Relaxed structures from a DFT study of these cases:
- the reaction Ru(HCOO)2* + HCOOH(g) → Ru(HCOO)3* + 0.5 H2(g) at the added Ru atom (originally bonded to 3 Ru) on Ru(0001) with an adatom
- the added Ru atom (originally bonded to 3 Ru) carrying 3 HCOO on Ru(0001) with an adatom
- the added Ru atom (originally bonded to 3 Ru) carrying 2 HCOO on Ru(0001) with an adatom
- the etch reaction Ru(s) + 3 HCOOH(g) → Ru(HCOO)3(g) + 1.5 H2(g) of bulk Ru (P63/mmc)
- the reaction Ru* + 3 HCOOH(g) → Ru(HCOO)3(g) + 1.5 H2(g) at the added Ru atom (originally bonded to 3 Ru) on Ru(0001) with an adatom
- the reaction Ru(HCOO)3* → Ru(HCOO)3(g) at the added Ru atom (originally bonded to 3 Ru) on Ru(0001) with an adatom

They can include metastable forms and reference structures, such as a clean host or a free molecule. Learned potentials proposed many of the starting structures, and made any amorphous part.

A slab (3 C, 3 H, 6 O and 76 Ru atoms), relaxed in r2SCAN+rVV10 with the first 25 atoms held:
88
Lattice="13.485 0 0 6.7425 11.6784 0 0 0 25" pbc="T T F"
Ru 0 0 6
Ru 2.697 0 6
Ru 5.394 0 6
Ru 8.091 0 6
Ru 10.788 0 6
Ru 1.349 2.336 6
Ru 4.045 2.336 6
Ru 6.742 2.336 6
Ru 9.44 2.336 6
Ru 12.137 2.336 6
Ru 2.697 4.671 6
Ru 5.394 4.671 6
Ru 8.091 4.671 6
Ru 10.788 4.671 6
Ru 13.485 4.671 6
Ru 4.045 7.007 6
Ru 6.742 7.007 6
Ru 9.44 7.007 6
Ru 12.137 7.007 6
Ru 14.834 7.007 6
Ru 5.394 9.343 6
Ru 8.091 9.343 6
Ru 10.788 9.343 6
Ru 13.485 9.343 6
Ru 16.182 9.343 6
Ru 13.481 1.561 8.049
Ru 14.842 3.89 8.048
Ru 5.39 6.23 8.044
Ru 8.068 6.225 8.034
Ru 13.5 6.232 8.037
Ru 16.183 6.23 8.044
Ru 17.529 8.57 8.049
Ru 13.487 10.9 8.044
Ru 18.877 10.902 8.044
Ru 2.701 1.553 8.064
Ru 5.394 1.554 8.063
Ru 8.093 1.563 8.05
Ru 10.787 1.556 8.06
Ru 4.047 3.893 8.058
Ru 6.74 3.895 8.058
Ru 9.441 3.89 8.056
Ru 12.137 3.893 8.065
Ru 10.789 6.234 8.056
Ru 6.737 8.567 8.054
Ru 9.435 8.57 8.051
Ru 12.139 8.556 8.069
Ru 14.838 8.566 8.055
Ru 8.087 10.901 8.05
Ru 10.788 10.884 8.056
Ru 16.184 10.902 8.055
Ru 0 0 10.099
Ru 2.689 0.007 10.096
Ru 5.402 0.008 10.097
Ru 8.096 0.007 10.102
Ru 1.389 2.307 10.09
Ru 4.047 2.339 10.103
Ru 6.733 2.317 10.101
Ru 9.436 2.327 10.088
Ru 12.135 2.355 10.13
Ru 10.777 4.641 10.115
Ru 2.723 4.673 10.099
Ru 5.367 4.678 10.101
Ru 13.511 4.668 10.125
Ru 6.711 7.022 10.097
Ru 14.849 7.021 10.098
Ru 17.528 7.014 10.102
Ru 9.266 7.069 10.115
Ru 13.522 9.349 10.099
Ru 16.185 9.35 10.104
Ru 18.877 9.346 10.103
Ru 8.049 9.363 10.098
Ru 17.52 11.66 10.097
Ru 8.089 4.669 10.151
Ru 12.284 7.038 10.151
Ru 10.795 9.351 10.208
Ru 10.677 6.654 11.841
O 12.18 2.578 12.229
O 13.407 4.472 12.228
O 8.177 4.384 12.273
O 10.801 9.86 12.282
C 12.788 3.53 12.788
C 9.018 4.537 13.189
O 10.076 5.232 13.204
C 10.767 9.181 13.339
O 10.711 7.927 13.468
H 12.772 3.541 13.886
H 8.819 3.99 14.122
H 10.789 9.754 14.276

A slab (3 C, 3 H, 6 O and 76 Ru atoms, net moment 0.8 μB), relaxed in r2SCAN+rVV10 with the first 25 atoms held:
88
Lattice="13.485 0 0 6.7425 11.6784 0 0 0 25" pbc="T T F"
Ru 0 0 6
Ru 2.697 0 6
Ru 5.394 0 6
Ru 8.091 0 6
Ru 10.788 0 6
Ru 1.349 2.336 6
Ru 4.045 2.336 6
Ru 6.742 2.336 6
Ru 9.44 2.336 6
Ru 12.137 2.336 6
Ru 2.697 4.671 6
Ru 5.394 4.671 6
Ru 8.091 4.671 6
Ru 10.788 4.671 6
Ru 13.485 4.671 6
Ru 4.045 7.007 6
Ru 6.742 7.007 6
Ru 9.44 7.007 6
Ru 12.137 7.007 6
Ru 14.834 7.007 6
Ru 5.394 9.343 6
Ru 8.091 9.343 6
Ru 10.788 9.343 6
Ru 13.485 9.343 6
Ru 16.182 9.343 6
Ru 8.092 1.557 8.044
Ru 13.483 1.557 8.044
Ru 5.395 6.23 8.045
Ru 16.182 6.229 8.045
Ru 17.53 8.568 8.048
Ru 8.09 10.899 8.045
Ru 13.486 10.898 8.045
Ru 16.185 10.898 8.049
Ru 18.877 10.898 8.049
Ru 2.694 1.555 8.062
Ru 5.397 1.555 8.062
Ru 10.788 1.556 8.059
Ru 4.046 3.897 8.062
Ru 6.741 3.892 8.05
Ru 9.442 3.89 8.055
Ru 12.134 3.889 8.055
Ru 14.836 3.892 8.051
Ru 8.09 6.232 8.052
Ru 10.788 6.228 8.054
Ru 13.487 6.232 8.052
Ru 6.742 8.565 8.059
Ru 9.436 8.564 8.054
Ru 12.141 8.564 8.054
Ru 14.834 8.565 8.059
Ru 10.788 10.902 8.051
Ru 2.688 0.016 10.097
Ru 5.403 0.016 10.097
Ru 10.788 0 10.101
Ru 1.358 2.319 10.096
Ru 4.045 2.335 10.098
Ru 6.733 2.319 10.096
Ru 9.455 2.312 10.098
Ru 12.121 2.313 10.098
Ru 2.716 4.672 10.097
Ru 5.375 4.672 10.097
Ru 8.064 4.657 10.138
Ru 13.511 4.657 10.138
Ru 6.73 7.032 10.098
Ru 14.846 7.032 10.097
Ru 17.53 7.016 10.105
Ru 5.394 9.342 10.102
Ru 8.062 9.341 10.098
Ru 13.514 9.341 10.098
Ru 16.181 9.343 10.102
Ru 10.788 9.373 10.14
Ru 14.841 11.674 10.105
Ru 20.221 11.674 10.105
Ru 10.788 4.538 10.164
Ru 9.325 7.073 10.162
Ru 12.25 7.072 10.162
Ru 10.787 6.238 11.844
O 7.705 4.447 12.182
O 13.869 4.449 12.182
O 10.786 9.789 12.185
C 8.336 4.809 13.224
C 13.238 4.811 13.225
C 10.786 9.063 13.228
O 9.405 5.43 13.313
O 12.168 5.431 13.313
O 10.786 7.826 13.32
H 7.846 4.52 14.167
H 13.727 4.521 14.167
H 10.785 9.633 14.17

A slab (3 C, 3 H, 6 O and 76 Ru atoms, net moment 2.5 μB), relaxed in r2SCAN+rVV10 with the first 25 atoms held:
88
Lattice="13.485 0 0 6.7425 11.6784 0 0 0 25" pbc="T T F"
Ru 0 0 6
Ru 2.697 0 6
Ru 5.394 0 6
Ru 8.091 0 6
Ru 10.788 0 6
Ru 1.349 2.336 6
Ru 4.045 2.336 6
Ru 6.742 2.336 6
Ru 9.44 2.336 6
Ru 12.137 2.336 6
Ru 2.697 4.671 6
Ru 5.394 4.671 6
Ru 8.091 4.671 6
Ru 10.788 4.671 6
Ru 13.485 4.671 6
Ru 4.045 7.007 6
Ru 6.742 7.007 6
Ru 9.44 7.007 6
Ru 12.137 7.007 6
Ru 14.834 7.007 6
Ru 5.394 9.343 6
Ru 8.091 9.343 6
Ru 10.788 9.343 6
Ru 13.485 9.343 6
Ru 16.182 9.343 6
Ru 10.786 1.557 8.046
Ru 13.487 1.556 8.045
Ru 14.844 3.895 8.048
Ru 8.073 6.226 8.029
Ru 16.186 6.227 8.047
Ru 6.738 8.565 8.049
Ru 9.437 8.578 8.037
Ru 17.528 8.565 8.042
Ru 8.09 10.901 8.047
Ru 18.879 10.901 8.048
Ru 2.699 1.555 8.063
Ru 5.396 1.559 8.051
Ru 8.092 1.558 8.052
Ru 4.046 3.893 8.057
Ru 6.748 3.895 8.054
Ru 9.442 3.904 8.07
Ru 12.133 3.899 8.059
Ru 5.392 6.233 8.056
Ru 10.79 6.231 8.079
Ru 13.481 6.23 8.076
Ru 12.132 8.555 8.076
Ru 14.833 8.566 8.051
Ru 10.79 10.897 8.054
Ru 13.485 10.9 8.056
Ru 16.182 10.9 8.055
Ru 2.686 0.018 10.098
Ru 5.409 0.025 10.097
Ru 8.097 0.004 10.107
Ru 1.366 2.314 10.095
Ru 4.053 2.341 10.102
Ru 6.745 2.339 10.105
Ru 9.425 2.32 10.098
Ru 12.135 2.289 10.074
Ru 13.507 4.618 10.124
Ru 2.734 4.658 10.095
Ru 5.4 4.674 10.103
Ru 8.075 4.676 10.115
Ru 4.068 7.009 10.095
Ru 6.737 7.007 10.1
Ru 14.864 7.01 10.113
Ru 9.324 7.056 10.09
Ru 8.058 9.344 10.089
Ru 18.877 9.349 10.099
Ru 13.506 9.393 10.087
Ru 16.191 9.367 10.094
Ru 6.741 11.676 10.103
Ru 17.53 11.671 10.1
Ru 10.784 4.57 10.192
Ru 12.21 7.065 10.203
Ru 10.772 9.369 10.153
Ru 10.46 6.474 12.035
O 13.378 4.363 12.248
O 14.903 7.005 12.228
O 12.682 7.273 12.331
O 10.69 9.793 12.256
O 11.123 4.323 12.358
C 12.299 4.266 12.863
C 13.83 7.125 12.852
C 10.307 9.18 13.281
O 10.016 7.96 13.403
H 13.876 7.121 13.949
H 12.341 4.115 13.95
H 10.206 9.786 14.193

A molecule (3 C, 3 H, 6 O and 1 Ru atoms, net moment 1 μB), relaxed in r2SCAN+rVV10:
13
pbc="F F F"
Ru 0 0 -0.001
O -0.864 -0.92 -1.646
C -2.012 -0.672 -1.176
O -2.071 -0.06 -0.069
H -2.92 -0.976 -1.705
O 0.641 -1.913 0.479
C 1.837 -1.563 0.255
O 2.038 -0.368 -0.108
H 2.665 -2.268 0.371
O 0.511 1.219 1.596
C 0.176 2.236 0.921
O -0.254 2.042 -0.254
H 0.254 3.244 1.337
